Relaxed structures from a DFT study of these cases:
- solid Ga(Me)3; molecular crystal, 8 formula units per primitive cell
- gaseous Ga(Me)3; 8 formula units per primitive cell

They can include metastable forms, forms that only their symmetry keeps from distorting, and reference structures, such as a clean host or a free molecule. Many lattices were held, and may come from another functional.

The crystal (GaC3H9), relaxed in rev-vdW-DF2 with the lattice free:
{"group": "C2/c", "cell": {"a": 18.213, "b": 6.127, "c": 18.06, "beta": 92.5}, "sites": [["C", "8f", 0.049, 0.3087, 0.8824], ["C", "8f", 0.0605, 0.1688, 0.1078], ["C", "8f", 0.1278, 0.2697, 0.5128], ["C", "8f", 0.1415, 0.243, 0.3134], ["C", "8f", 0.142, 0.2734, 0.7003], ["C", "8f", 0.2373, 0.3372, 0.8942], ["Ga", "8f", 0.1063, 0.1235, 0.6081], ["Ga", "8f", 0.1414, 0.47, 0.8637], ["H", "8f", 0.0037, 0.426, 0.8872], ["H", "8f", 0.0131, 0.1764, 0.068], ["H", "8f", 0.0371, 0.1977, 0.8353], ["H", "8f", 0.0422, 0.2134, 0.1631], ["H", "8f", 0.0557, 0.2108, 0.9334], ["H", "8f", 0.0856, 0.178, 0.303], ["H", "8f", 0.0869, 0.4, 0.5022], ["H", "8f", 0.0978, 0.383, 0.7175], ["H", "8f", 0.1013, 0.2902, 0.0913], ["H", "8f", 0.125, 0.1534, 0.4663], ["H", "8f", 0.1547, 0.1539, 0.7446], ["H", "8f", 0.1679, 0.2591, 0.26], ["H", "8f", 0.1735, 0.1237, 0.3472], ["H", "8f", 0.1829, 0.3446, 0.5173], ["H", "8f", 0.1909, 0.373, 0.6906], ["H", "8f", 0.2284, 0.1765, 0.1544], ["H", "8f", 0.2325, 0.1742, 0.9193], ["H", "8f", 0.2341, 0.0565, 0.0644]]}

A free molecule (3 C, 1 Ga and 9 H atoms), relaxed in rev-vdW-DF2:
13
pbc="F F F"
H -1.754 -1.055 1.561
H -0.69 0.028 2.467
H -0.125 -1.612 2.044
H 1.611 -1.808 -0.88
H 2.511 -0.505 -0.094
H 1.907 -0.277 -1.757
H -1.793 1.866 -0.308
H -1.387 1.088 -1.861
H -0.279 2.28 -1.168
Ga -0.001 -0.002 -0.003
C -0.703 -0.749 1.686
C 1.671 -0.713 -0.777
C -0.969 1.461 -0.911
